Relaxed structures from a DFT study of interstitial Li at the antiphase boundary on (110) in SiC (F-43m)

They can include metastable forms and reference structures, such as a clean host or a free molecule. Learned potentials proposed many of the starting structures, and made any amorphous part.

A guest at one site (C176LiSi176, charge +1), relaxed in r2SCAN:
353
Lattice="6.1609 -8.7129 0 6.1609 8.7129 0 0 0 34.0665" pbc="T T T"
Si 7.701 -6.333 0.649
Si 4.621 -6.332 0.66
C 6.162 -5.244 0.671
Si 1.54 -1.978 0.659
Si 4.622 -1.977 0.659
Si 7.701 -1.974 0.661
Si 10.78 -1.977 0.659
C 3.081 -0.889 0.669
C 6.16 -0.886 0.674
C 9.241 -0.886 0.674
Si 4.62 2.381 0.66
Si 7.701 2.381 0.661
C 3.079 3.469 0.671
C 6.16 3.469 0.673
C 9.242 3.469 0.673
C 6.16 7.824 0.669
Si 6.158 -8.512 2.204
Si 3.081 -4.153 2.21
Si 6.162 -4.151 2.206
Si 9.24 -4.151 2.206
C 4.623 -3.067 2.198
C 7.701 -3.062 2.201
Si 3.083 0.201 2.203
Si 6.161 0.206 2.211
Si 9.241 0.206 2.211
C 1.54 1.286 2.181
C 4.619 1.292 2.201
C 7.701 1.294 2.202
C 10.782 1.292 2.201
Si 6.16 4.56 2.21
C 4.618 5.646 2.198
C 7.701 5.646 2.198
Si 4.621 -6.331 3.726
Si 7.701 -6.332 3.689
Si 1.54 -1.983 3.724
Si 4.626 -1.982 3.724
Si 7.701 -1.971 3.726
Si 10.776 -1.982 3.724
Si 4.62 2.382 3.726
Si 7.701 2.383 3.729
C 6.164 -5.246 3.767
C 3.085 -0.901 3.759
C 6.16 -0.886 3.772
C 9.241 -0.886 3.772
C 3.076 3.467 3.767
C 6.159 3.469 3.771
C 9.243 3.469 3.771
C 6.156 7.812 3.76
C 4.624 -3.069 5.25
C 1.54 1.242 5.172
C 4.616 1.293 5.248
C 10.786 1.293 5.248
C 4.617 5.644 5.25
C 7.701 5.644 5.247
Si 6.144 -8.528 5.299
Si 3.081 -4.15 5.318
Si 6.164 -4.145 5.312
Si 9.237 -4.145 5.312
C 7.701 -3.061 5.252
Si 3.097 0.185 5.299
Si 6.16 0.216 5.316
Si 9.242 0.216 5.316
C 7.701 1.296 5.25
Si 6.16 4.563 5.318
Si 7.701 -6.417 6.63
Si 7.701 -1.95 6.749
Si 4.617 -6.342 6.774
Si 1.54 -1.992 6.767
Si 4.624 -1.983 6.767
Si 10.778 -1.983 6.767
Si 4.624 2.371 6.774
Si 7.701 2.375 6.774
C 6.174 -5.257 6.899
C 3.081 -0.895 6.898
C 6.156 -0.878 6.904
C 9.246 -0.878 6.904
C 3.067 3.455 6.899
C 6.158 3.469 6.908
C 9.243 3.469 6.908
C 6.16 7.818 6.898
C 6.155 -4.526 8.406
C 3.089 -0.212 8.389
C 6.161 -0.196 8.396
C 9.241 -0.196 8.396
C 3.086 4.187 8.406
C 6.16 4.156 8.395
C 9.242 4.156 8.395
C 6.152 8.501 8.389
Li 7.701 -5.582 8.492
Si 4.607 -3.448 8.526
Si 7.701 -3.351 8.53
Si 1.54 0.836 8.501
Si 4.622 0.896 8.524
Si 7.701 0.9 8.525
Si 10.78 0.896 8.524
Si 4.635 5.265 8.526
Si 7.701 5.252 8.524
Si 3.081 -1.301 9.982
Si 6.154 -1.282 9.989
Si 9.248 -1.282 9.989
C 1.54 1.989 10.032
Si 6.172 3.063 9.983
Si 9.23 3.063 9.983
Si 6.16 7.412 9.982
Si 6.095 -5.647 10.052
C 4.623 -2.378 10.056
C 7.701 -2.355 10.076
C 4.638 1.97 10.06
C 7.701 1.976 10.053
C 10.763 1.97 10.06
Si 3.146 3.066 10.053
C 4.618 6.334 10.056
C 7.701 6.333 10.05
C 3.08 -0.195 11.526
C 6.161 -0.197 11.538
C 9.241 -0.197 11.538
C 6.162 4.158 11.532
C 9.24 4.158 11.532
C 6.162 8.518 11.525
C 6.154 -4.546 11.556
Si 4.611 -3.46 11.581
Si 7.701 -3.462 11.583
Si 1.54 0.888 11.568
Si 4.625 0.884 11.583
Si 7.701 0.891 11.575
Si 10.777 0.884 11.583
C 3.087 4.167 11.556
Si 7.701 5.246 11.572
Si 4.63 5.253 11.581
Si 6.158 -5.649 13.108
C 4.618 -2.375 13.104
C 7.701 -2.38 13.107
Si 3.078 -1.289 13.092
Si 6.161 -1.291 13.096
Si 9.241 -1.291 13.096
C 1.54 1.979 13.095
C 4.621 1.977 13.105
C 7.701 1.977 13.102
C 10.781 1.977 13.105
Si 3.083 3.064 13.108
Si 6.162 3.065 13.093
Si 9.24 3.065 13.093
C 4.623 6.338 13.104
C 7.701 6.335 13.1
Si 6.164 7.424 13.091
C 6.16 -4.555 14.636
Si 4.619 -3.466 14.644
Si 7.701 -3.467 14.648
C 3.08 -0.199 14.628
C 6.161 -0.2 14.631
C 9.241 -0.201 14.631
Si 1.54 0.889 14.641
Si 4.621 0.888 14.645
Si 7.701 0.889 14.643
Si 10.781 0.888 14.645
C 3.081 4.158 14.636
C 6.161 4.156 14.629
C 9.241 4.157 14.629
Si 4.623 5.247 14.644
Si 7.701 5.246 14.641
C 6.161 8.514 14.628
Si 6.16 -5.648 16.183
C 4.62 -2.379 16.173
C 7.701 -2.379 16.175
Si 3.08 -1.291 16.178
Si 6.161 -1.291 16.18
Si 9.241 -1.291 16.18
C 1.54 1.977 16.171
C 4.621 1.977 16.174
C 7.701 1.977 16.173
C 10.781 1.977 16.174
Si 3.081 3.065 16.183
Si 6.161 3.065 16.179
Si 9.241 3.065 16.179
C 4.621 6.334 16.174
C 7.701 6.333 16.172
Si 6.161 7.422 16.178
C 6.161 -4.558 17.718
Si 4.62 -3.469 17.715
Si 7.701 -3.469 17.716
C 3.08 -0.201 17.716
C 6.161 -0.202 17.717
C 9.241 -0.202 17.717
Si 1.54 0.887 17.714
Si 4.621 0.887 17.715
Si 7.701 0.887 17.715
Si 10.781 0.887 17.715
C 3.08 4.155 17.718
C 6.161 4.155 17.716
C 9.241 4.155 17.716
Si 4.621 5.244 17.715
Si 7.701 5.244 17.714
C 6.161 8.511 17.716
C 4.62 -2.381 19.243
C 7.701 -2.381 19.244
C 1.54 1.975 19.242
C 4.621 1.975 19.243
C 7.701 1.975 19.243
C 10.781 1.975 19.243
C 4.621 6.332 19.243
C 7.701 6.332 19.242
Si 6.161 -5.651 19.265
Si 3.08 -1.294 19.263
Si 6.161 -1.294 19.264
Si 9.241 -1.294 19.264
Si 3.08 3.062 19.265
Si 6.161 3.062 19.264
Si 9.241 3.062 19.264
Si 6.161 7.419 19.263
C 6.161 -4.558 20.812
Si 4.62 -3.472 20.778
Si 7.701 -3.472 20.779
C 3.08 -0.202 20.811
C 6.161 -0.201 20.811
C 9.241 -0.201 20.812
Si 1.54 0.885 20.778
Si 4.62 0.885 20.778
Si 7.701 0.885 20.778
Si 10.781 0.885 20.778
C 3.08 4.155 20.812
C 6.161 4.155 20.811
C 9.241 4.155 20.811
Si 4.621 5.241 20.778
Si 7.701 5.241 20.778
C 6.161 8.511 20.811
C 4.62 -2.38 22.288
C 7.701 -2.38 22.288
C 1.54 1.976 22.288
C 4.62 1.976 22.288
C 7.701 1.977 22.288
C 10.781 1.976 22.288
C 4.62 6.333 22.288
C 7.701 6.333 22.288
Si 6.161 -5.656 22.365
Si 3.08 -1.299 22.364
Si 6.161 -1.299 22.365
Si 9.241 -1.299 22.365
Si 3.08 3.057 22.365
Si 6.161 3.057 22.364
Si 9.241 3.057 22.364
Si 6.161 7.414 22.364
Si 4.62 -3.463 23.812
Si 7.701 -3.463 23.813
Si 1.54 0.894 23.812
Si 4.62 0.894 23.813
Si 7.701 0.894 23.813
Si 10.781 0.894 23.813
Si 4.62 5.25 23.812
Si 7.701 5.25 23.812
C 6.161 -4.556 23.942
C 3.08 -0.2 23.941
C 6.161 -0.199 23.942
C 9.241 -0.199 23.942
C 3.08 4.157 23.942
C 6.161 4.157 23.942
C 9.241 4.157 23.942
C 6.161 8.513 23.941
C 6.161 -5.244 25.427
C 3.08 -0.888 25.426
C 6.161 -0.888 25.427
C 9.241 -0.888 25.427
C 3.08 3.469 25.427
C 6.161 3.469 25.427
C 9.241 3.469 25.427
C 6.161 7.825 25.426
Si 4.62 -6.337 25.557
Si 7.701 -6.337 25.557
Si 1.54 -1.981 25.557
Si 4.62 -1.981 25.557
Si 7.701 -1.981 25.557
Si 10.781 -1.981 25.557
Si 4.62 2.376 25.557
Si 7.701 2.376 25.557
Si 6.161 -8.501 27.005
Si 3.08 -4.144 27.005
Si 6.161 -4.144 27.005
Si 9.241 -4.144 27.005
Si 3.08 0.212 27.005
Si 6.161 0.212 27.005
Si 9.241 0.212 27.005
Si 6.161 4.568 27.005
C 4.62 -3.064 27.08
C 7.701 -3.063 27.081
C 1.54 1.293 27.08
C 4.62 1.293 27.081
C 7.701 1.293 27.081
C 10.781 1.293 27.081
C 4.62 5.649 27.08
C 7.701 5.649 27.08
Si 4.62 -6.328 28.591
Si 7.701 -6.328 28.59
C 6.161 -5.242 28.557
Si 1.54 -1.972 28.591
Si 4.62 -1.972 28.591
Si 7.701 -1.972 28.592
Si 10.781 -1.972 28.591
C 3.08 -0.886 28.557
C 6.161 -0.885 28.558
C 9.241 -0.885 28.558
Si 4.62 2.385 28.591
Si 7.701 2.385 28.592
C 3.08 3.471 28.557
C 6.161 3.471 28.557
C 9.241 3.471 28.557
C 6.161 7.827 28.557
Si 6.16 -8.506 30.105
Si 3.08 -4.149 30.106
Si 6.161 -4.149 30.105
Si 9.241 -4.149 30.105
C 4.62 -3.062 30.125
C 7.701 -3.062 30.126
Si 3.08 0.207 30.105
Si 6.16 0.207 30.106
Si 9.241 0.207 30.106
C 1.54 1.294 30.123
C 4.62 1.294 30.125
C 7.701 1.294 30.126
C 10.781 1.294 30.125
Si 6.16 4.563 30.106
C 4.62 5.651 30.125
C 7.701 5.65 30.125
Si 4.62 -6.331 31.655
Si 7.701 -6.331 31.652
C 6.161 -5.242 31.651
Si 1.54 -1.975 31.654
Si 4.621 -1.974 31.655
Si 7.701 -1.974 31.655
Si 10.781 -1.974 31.655
C 3.08 -0.886 31.651
C 6.16 -0.885 31.653
C 9.241 -0.885 31.653
Si 4.62 2.382 31.655
Si 7.701 2.382 31.656
C 3.08 3.471 31.651
C 6.16 3.471 31.652
C 9.241 3.471 31.652
C 6.16 7.827 31.651
Si 6.16 -8.509 33.188
Si 3.08 -4.152 33.191
Si 6.161 -4.151 33.189
Si 9.241 -4.151 33.189
C 4.621 -3.064 33.195
C 7.701 -3.063 33.196
Si 3.08 0.204 33.188
Si 6.161 0.205 33.191
Si 9.241 0.205 33.191
C 1.54 1.291 33.189
C 4.62 1.293 33.196
C 7.701 1.293 33.197
C 10.782 1.293 33.196
Si 6.16 4.561 33.191
C 4.62 5.649 33.195
C 7.701 5.648 33.195

A guest at one site (C176LiSi176, charge +1), relaxed in r2SCAN:
353
Lattice="6.1609 -8.7129 0 6.1609 8.7129 0 0 0 34.0665" pbc="T T T"
Si 4.618 -6.334 0.654
Si 7.703 -6.334 0.654
C 6.161 -5.246 0.657
Si 1.54 -1.977 0.66
Si 4.62 -1.975 0.658
Si 7.701 -1.975 0.658
Si 10.782 -1.977 0.66
C 3.081 -0.888 0.672
C 6.161 -0.887 0.674
C 9.24 -0.888 0.672
Si 4.621 2.381 0.662
Si 7.7 2.381 0.662
C 3.081 3.47 0.674
C 6.161 3.471 0.676
C 9.241 3.47 0.674
C 6.161 7.825 0.672
Si 6.161 -8.512 2.208
Si 3.077 -4.152 2.211
Si 9.244 -4.152 2.211
Si 6.161 -4.147 2.175
C 4.62 -3.064 2.201
C 7.701 -3.064 2.201
Si 3.084 0.201 2.207
Si 6.161 0.206 2.211
Si 9.237 0.201 2.207
C 1.544 1.286 2.192
C 4.621 1.293 2.203
C 7.701 1.293 2.203
C 10.778 1.286 2.192
Si 6.161 4.562 2.213
C 4.621 5.65 2.203
C 7.701 5.65 2.203
Si 4.607 -6.344 3.711
Si 7.715 -6.344 3.711
C 6.161 -5.275 3.704
Si 1.539 -1.975 3.731
Si 4.621 -1.972 3.728
Si 7.7 -1.972 3.728
Si 10.783 -1.975 3.731
Si 4.625 2.379 3.732
Si 7.697 2.38 3.732
C 3.08 -0.888 3.774
C 6.161 -0.889 3.771
C 9.241 -0.888 3.774
C 3.081 3.468 3.772
C 6.161 3.47 3.774
C 9.24 3.468 3.772
C 6.161 7.827 3.771
Si 6.161 -4.206 5.182
C 1.535 1.303 5.241
C 10.787 1.303 5.241
Si 6.161 -8.5 5.316
Si 3.073 -4.153 5.324
Si 9.248 -4.153 5.324
C 4.629 -3.07 5.26
C 7.692 -3.07 5.26
Si 3.07 0.226 5.308
Si 6.161 0.2 5.32
Si 9.251 0.226 5.308
C 4.623 1.287 5.255
C 7.699 1.287 5.255
Si 6.161 4.564 5.323
C 4.62 5.651 5.253
C 7.701 5.651 5.253
Si 4.613 -6.341 6.773
Si 7.709 -6.341 6.773
Si 1.522 -1.982 6.777
Si 10.8 -1.982 6.777
Si 4.52 -1.926 6.768
Si 7.801 -1.926 6.768
Si 4.625 2.371 6.779
Si 7.696 2.371 6.779
C 6.161 -5.255 6.882
C 3.035 -0.85 6.906
C 6.161 -0.927 6.919
C 9.287 -0.85 6.906
C 3.084 3.467 6.911
C 6.161 3.469 6.908
C 9.237 3.467 6.911
C 6.161 7.834 6.906
Li 6.161 -3.245 7.036
C 6.161 -4.54 8.406
C 3.073 -0.187 8.401
C 6.161 -0.213 8.397
C 9.249 -0.187 8.401
C 3.104 4.143 8.402
C 9.218 4.143 8.402
C 6.161 4.154 8.396
C 6.161 8.517 8.395
Si 1.533 0.903 8.531
Si 4.623 0.895 8.53
Si 7.698 0.895 8.53
Si 10.788 0.903 8.531
Si 4.633 5.253 8.531
Si 7.689 5.253 8.531
Si 4.547 -3.458 8.577
Si 7.775 -3.458 8.577
Si 6.161 -5.649 9.997
Si 3.068 -1.288 9.99
Si 6.161 -1.297 9.989
Si 9.253 -1.288 9.99
Si 3.089 3.051 9.991
Si 6.161 3.057 9.985
Si 9.233 3.051 9.991
Si 6.161 7.418 9.983
C 4.611 -2.372 10.067
C 7.71 -2.372 10.067
C 1.537 1.985 10.05
C 4.625 1.97 10.055
C 7.697 1.97 10.055
C 10.784 1.985 10.05
C 4.623 6.333 10.052
C 7.699 6.333 10.052
C 6.161 -4.551 11.534
C 3.077 -0.196 11.532
C 6.161 -0.206 11.534
C 9.245 -0.196 11.532
C 3.083 4.154 11.531
C 6.161 4.154 11.53
C 9.239 4.154 11.531
C 6.161 8.514 11.529
Si 4.616 -3.471 11.584
Si 7.706 -3.471 11.584
Si 1.537 0.89 11.573
Si 4.622 0.883 11.575
Si 7.7 0.883 11.575
Si 10.784 0.89 11.573
Si 4.623 5.242 11.573
Si 7.699 5.242 11.573
Si 6.161 -5.65 13.093
C 4.619 -2.381 13.104
C 7.703 -2.381 13.104
Si 3.078 -1.293 13.091
Si 6.161 -1.296 13.093
Si 9.244 -1.293 13.091
C 1.539 1.976 13.1
C 4.621 1.973 13.1
C 7.7 1.973 13.1
C 10.782 1.976 13.1
Si 3.082 3.061 13.091
Si 6.161 3.061 13.089
Si 9.24 3.061 13.091
C 4.621 6.331 13.099
C 7.7 6.331 13.099
Si 6.161 7.419 13.089
C 6.161 -4.558 14.628
Si 4.619 -3.471 14.642
Si 7.702 -3.471 14.642
C 3.08 -0.203 14.627
C 6.161 -0.204 14.628
C 9.242 -0.203 14.627
Si 1.54 0.886 14.639
Si 4.621 0.885 14.64
Si 7.701 0.885 14.64
Si 10.782 0.886 14.639
C 3.081 4.153 14.627
C 6.161 4.152 14.626
C 9.241 4.153 14.627
Si 4.621 5.242 14.639
Si 7.7 5.242 14.639
C 6.161 8.51 14.626
Si 6.161 -5.651 16.176
C 4.62 -2.383 16.172
C 7.701 -2.383 16.172
Si 3.08 -1.295 16.176
Si 6.161 -1.295 16.177
Si 9.242 -1.295 16.176
C 1.54 1.974 16.17
C 4.621 1.973 16.171
C 7.701 1.973 16.171
C 10.782 1.974 16.17
Si 3.081 3.061 16.176
Si 6.161 3.061 16.175
Si 9.241 3.061 16.176
C 4.621 6.33 16.17
C 7.701 6.33 16.17
Si 6.161 7.418 16.175
C 6.161 -4.561 17.714
Si 4.62 -3.472 17.712
Si 7.701 -3.472 17.712
C 3.08 -0.205 17.714
C 6.161 -0.205 17.714
C 9.241 -0.205 17.714
Si 1.54 0.884 17.711
Si 4.621 0.884 17.711
Si 7.701 0.884 17.711
Si 10.782 0.884 17.711
C 3.081 4.152 17.714
C 6.161 4.151 17.714
C 9.241 4.152 17.714
Si 4.621 5.241 17.711
Si 7.701 5.241 17.711
C 6.161 8.508 17.713
C 4.62 -2.384 19.241
C 7.701 -2.384 19.241
C 1.54 1.972 19.241
C 4.621 1.972 19.241
C 7.701 1.972 19.241
C 10.782 1.972 19.24
C 4.621 6.329 19.24
C 7.701 6.329 19.24
Si 6.161 -5.653 19.26
Si 3.08 -1.297 19.26
Si 6.161 -1.297 19.261
Si 9.241 -1.297 19.26
Si 3.08 3.059 19.26
Si 6.161 3.059 19.26
Si 9.241 3.059 19.26
Si 6.161 7.416 19.26
C 6.161 -4.56 20.809
Si 4.621 -3.474 20.775
Si 7.701 -3.474 20.775
C 3.08 -0.204 20.809
C 6.161 -0.204 20.809
C 9.241 -0.204 20.809
Si 1.54 0.882 20.775
Si 4.621 0.882 20.775
Si 7.701 0.882 20.775
Si 10.782 0.882 20.775
C 3.08 4.152 20.809
C 6.161 4.152 20.809
C 9.241 4.152 20.809
Si 4.621 5.239 20.775
Si 7.701 5.239 20.775
C 6.161 8.509 20.809
C 4.621 -2.382 22.286
C 7.701 -2.382 22.286
C 1.54 1.974 22.286
C 4.621 1.974 22.286
C 7.701 1.974 22.286
C 10.782 1.974 22.286
C 4.621 6.33 22.286
C 7.701 6.33 22.286
Si 6.161 -5.658 22.361
Si 3.08 -1.301 22.361
Si 6.161 -1.301 22.362
Si 9.241 -1.301 22.361
Si 3.08 3.055 22.361
Si 6.161 3.055 22.361
Si 9.241 3.055 22.361
Si 6.161 7.411 22.361
Si 4.621 -3.465 23.81
Si 7.701 -3.465 23.81
Si 1.54 0.892 23.81
Si 4.621 0.892 23.81
Si 7.701 0.892 23.81
Si 10.782 0.892 23.81
Si 4.621 5.248 23.81
Si 7.701 5.248 23.81
C 6.161 -4.558 23.94
C 3.08 -0.201 23.94
C 6.161 -0.201 23.94
C 9.241 -0.201 23.94
C 3.08 4.155 23.94
C 6.161 4.155 23.94
C 9.241 4.155 23.94
C 6.161 8.511 23.94
C 6.161 -5.245 25.425
C 3.08 -0.889 25.425
C 6.161 -0.889 25.426
C 9.241 -0.889 25.425
C 3.08 3.467 25.425
C 6.161 3.467 25.426
C 9.241 3.467 25.425
C 6.161 7.824 25.425
Si 4.621 -6.339 25.554
Si 7.701 -6.339 25.554
Si 1.54 -1.982 25.555
Si 4.621 -1.982 25.555
Si 7.701 -1.982 25.555
Si 10.781 -1.982 25.555
Si 4.621 2.374 25.555
Si 7.701 2.374 25.555
Si 6.161 -8.502 27.003
Si 3.08 -4.146 27.003
Si 6.161 -4.145 27.002
Si 9.241 -4.146 27.003
Si 3.08 0.211 27.003
Si 6.161 0.211 27.003
Si 9.241 0.211 27.003
Si 6.161 4.567 27.003
C 4.621 -3.065 27.079
C 7.701 -3.065 27.079
C 1.54 1.292 27.079
C 4.621 1.292 27.08
C 7.701 1.292 27.08
C 10.781 1.292 27.079
C 4.621 5.648 27.08
C 7.701 5.648 27.08
Si 4.62 -6.329 28.589
Si 7.701 -6.329 28.589
C 6.161 -5.243 28.555
Si 1.54 -1.973 28.59
Si 4.621 -1.973 28.589
Si 7.701 -1.973 28.589
Si 10.781 -1.973 28.59
C 3.08 -0.886 28.556
C 6.161 -0.886 28.557
C 9.241 -0.886 28.556
Si 4.621 2.384 28.59
Si 7.701 2.384 28.59
C 3.08 3.47 28.557
C 6.161 3.47 28.557
C 9.241 3.47 28.557
C 6.161 7.826 28.556
Si 6.161 -8.507 30.104
Si 3.08 -4.15 30.104
Si 6.161 -4.15 30.101
Si 9.241 -4.15 30.104
C 4.621 -3.063 30.125
C 7.701 -3.063 30.125
Si 3.08 0.206 30.104
Si 6.161 0.207 30.105
Si 9.241 0.206 30.104
C 1.54 1.293 30.124
C 4.621 1.294 30.126
C 7.701 1.294 30.126
C 10.781 1.293 30.124
Si 6.161 4.563 30.105
C 4.62 5.65 30.125
C 7.701 5.65 30.125
C 6.161 -5.243 31.646
Si 4.62 -6.332 31.651
Si 7.701 -6.331 31.651
Si 1.54 -1.975 31.654
Si 4.62 -1.974 31.653
Si 7.701 -1.974 31.653
Si 10.781 -1.975 31.654
C 3.08 -0.886 31.652
C 6.161 -0.885 31.653
C 9.241 -0.886 31.652
Si 4.621 2.382 31.655
Si 7.701 2.382 31.655
C 3.08 3.471 31.652
C 6.161 3.471 31.653
C 9.241 3.471 31.652
C 6.161 7.827 31.651
Si 6.161 -8.509 33.188
Si 3.08 -4.152 33.19
Si 6.161 -4.152 33.18
Si 9.242 -4.152 33.19
C 4.621 -3.064 33.195
C 7.701 -3.064 33.195
Si 3.081 0.204 33.189
Si 6.161 0.205 33.19
Si 9.24 0.204 33.189
C 1.541 1.291 33.193
C 4.621 1.293 33.197
C 7.701 1.293 33.197
C 10.781 1.291 33.193
Si 6.161 4.561 33.191
C 4.62 5.649 33.196
C 7.701 5.649 33.196
